Relaxed crystal structures

Tl3TaO4 (Imm2), relaxed in r2SCAN+rVV10:
{"group": "Imm2", "cell": {"a": 6.13, "b": 8.309, "c": 6.44}, "sites": [["Tl", "2a", 0, 0, 0], ["Tl", "4d", 0, 0.2317, 0.4826], ["Ta", "2b", 0, 0.5, 0.9607], ["O", "4c", 0.2422, 0, 0.3074], ["O", "4d", 0, 0.3172, 0.1229]]}

Tl3AsO4 (Imm2), relaxed in r2SCAN+rVV10:
{"group": "Imm2", "cell": {"a": 5.794, "b": 8.13, "c": 6.394}, "sites": [["Tl", "2a", 0, 0, 0], ["Tl", "4d", 0, 0.2408, 0.4941], ["As", "2b", 0, 0.5, 0.9711], ["O", "4c", 0.2539, 0, 0.3251], ["O", "4d", 0, 0.3263, 0.1172]]}

Tl3TaO4 (P63), relaxed in r2SCAN+rVV10:
{"group": "P6_3", "cell": {"a": 8.272, "c": 5.504}, "sites": [["Tl", "6c", 0.3446, 0.2423, 0], ["Ta", "2b", "1/3", "2/3", 0.0126], ["O", "2b", "1/3", "2/3", 0.3559], ["O", "6c", 0.5104, 0.612, 0.8992]]}

Cs3Rb(O2)2 (C2), relaxed in r2SCAN+rVV10:
{"group": "C2", "cell": {"a": 7.406, "b": 7.531, "c": 7.042, "beta": 87.17}, "sites": [["Rb", "2a", 0, 0.34, 0], ["Cs", "2a", 0, 0.8497, 0], ["Cs", "2b", 0, 0.664, 0.5], ["Cs", "2b", 0, 0.1675, 0.5], ["O", "4c", 0.7358, 0.0834, 0.8208], ["O", "4c", 0.7463, 0.9244, 0.694]]}

Tl3NbO4 (P-3), relaxed in r2SCAN:
{"group": "P-3", "cell": {"a": 9.313, "c": 5.225}, "sites": [["Tl", "6g", 0.3761, 0.2962, 0.2012], ["Nb", "2d", "1/3", "2/3", 0.3302], ["O", "2d", "1/3", "2/3", 0.6887], ["O", "6g", 0.4828, 0.6032, 0.2234]]}

Tl3NbO4 (P-3), relaxed in r2SCAN+rVV10:
{"group": "P-3", "cell": {"a": 8.828, "c": 5.143}, "sites": [["Tl", "6g", 0.3569, 0.2813, 0.2098], ["Nb", "2d", "1/3", "2/3", 0.3349], ["O", "2d", "1/3", "2/3", 0.6999], ["O", "6g", 0.5024, 0.6143, 0.2314]]}

Tl3TaO4 (P63/m), relaxed in r2SCAN+rVV10:
{"group": "P6_3/m", "cell": {"a": 10.419, "c": 3.962}, "sites": [["Tl", "6h", 0.3616, 0.0413, 0.25], ["Ta", "2c", "1/3", "2/3", 0.25], ["O", "2d", "2/3", "1/3", 0.25], ["O", "6h", 0.1267, 0.5935, 0.25]]}

Tl3NbO4 (Ama2), relaxed in r2SCAN:
{"group": "Ama2", "cell": {"a": 8.712, "b": 8.583, "c": 8.847}, "sites": [["Tl", "4a", 0, 0, 0.01], ["Tl", "4a", 0, 0, 0.5047], ["Tl", "4b", 0.25, 0.2394, 0.7596], ["Nb", "4b", 0.25, 0.2215, 0.2735], ["O", "4b", 0.25, 0.0193, 0.196], ["O", "4b", 0.25, 0.2248, 0.4839], ["O", "8c", 0.0747, 0.3181, 0.2031]]}

Tl3AsO4 (P-3), relaxed in r2SCAN+rVV10:
{"group": "P-3", "cell": {"a": 8.507, "c": 5.103}, "sites": [["Tl", "6g", 0.3501, 0.2703, 0.2249], ["As", "2d", "1/3", "2/3", 0.3186], ["O", "2d", "1/3", "2/3", 0.6553], ["O", "6g", 0.4921, 0.6149, 0.2204]]}

Tl3NbO4 (P321), relaxed in r2SCAN:
{"group": "P321", "cell": {"a": 8.582, "c": 5.638}, "sites": [["Tl", "6g", 0.6605, 0.8222, 0.7717], ["Nb", "2d", "1/3", "2/3", 0.294], ["O", "2d", "1/3", "2/3", 0.6302], ["O", "6g", 0.5512, 0.7015, 0.1869]]}

Cs3Rb(O2)2 (Pmm2), relaxed in r2SCAN+rVV10:
{"group": "Pmm2", "cell": {"a": 4.223, "b": 6.292, "c": 7.385}, "sites": [["Rb", "1a", 0, 0, 0.25], ["Cs", "1a", 0, 0, 0.7386], ["Cs", "1d", 0.5, 0.5, 0.2426], ["Cs", "1d", 0.5, 0.5, 0.7426], ["O", "2g", 0, 0.381, -0.0079], ["O", "2h", 0.5, 0.1189, 0.4803]]}
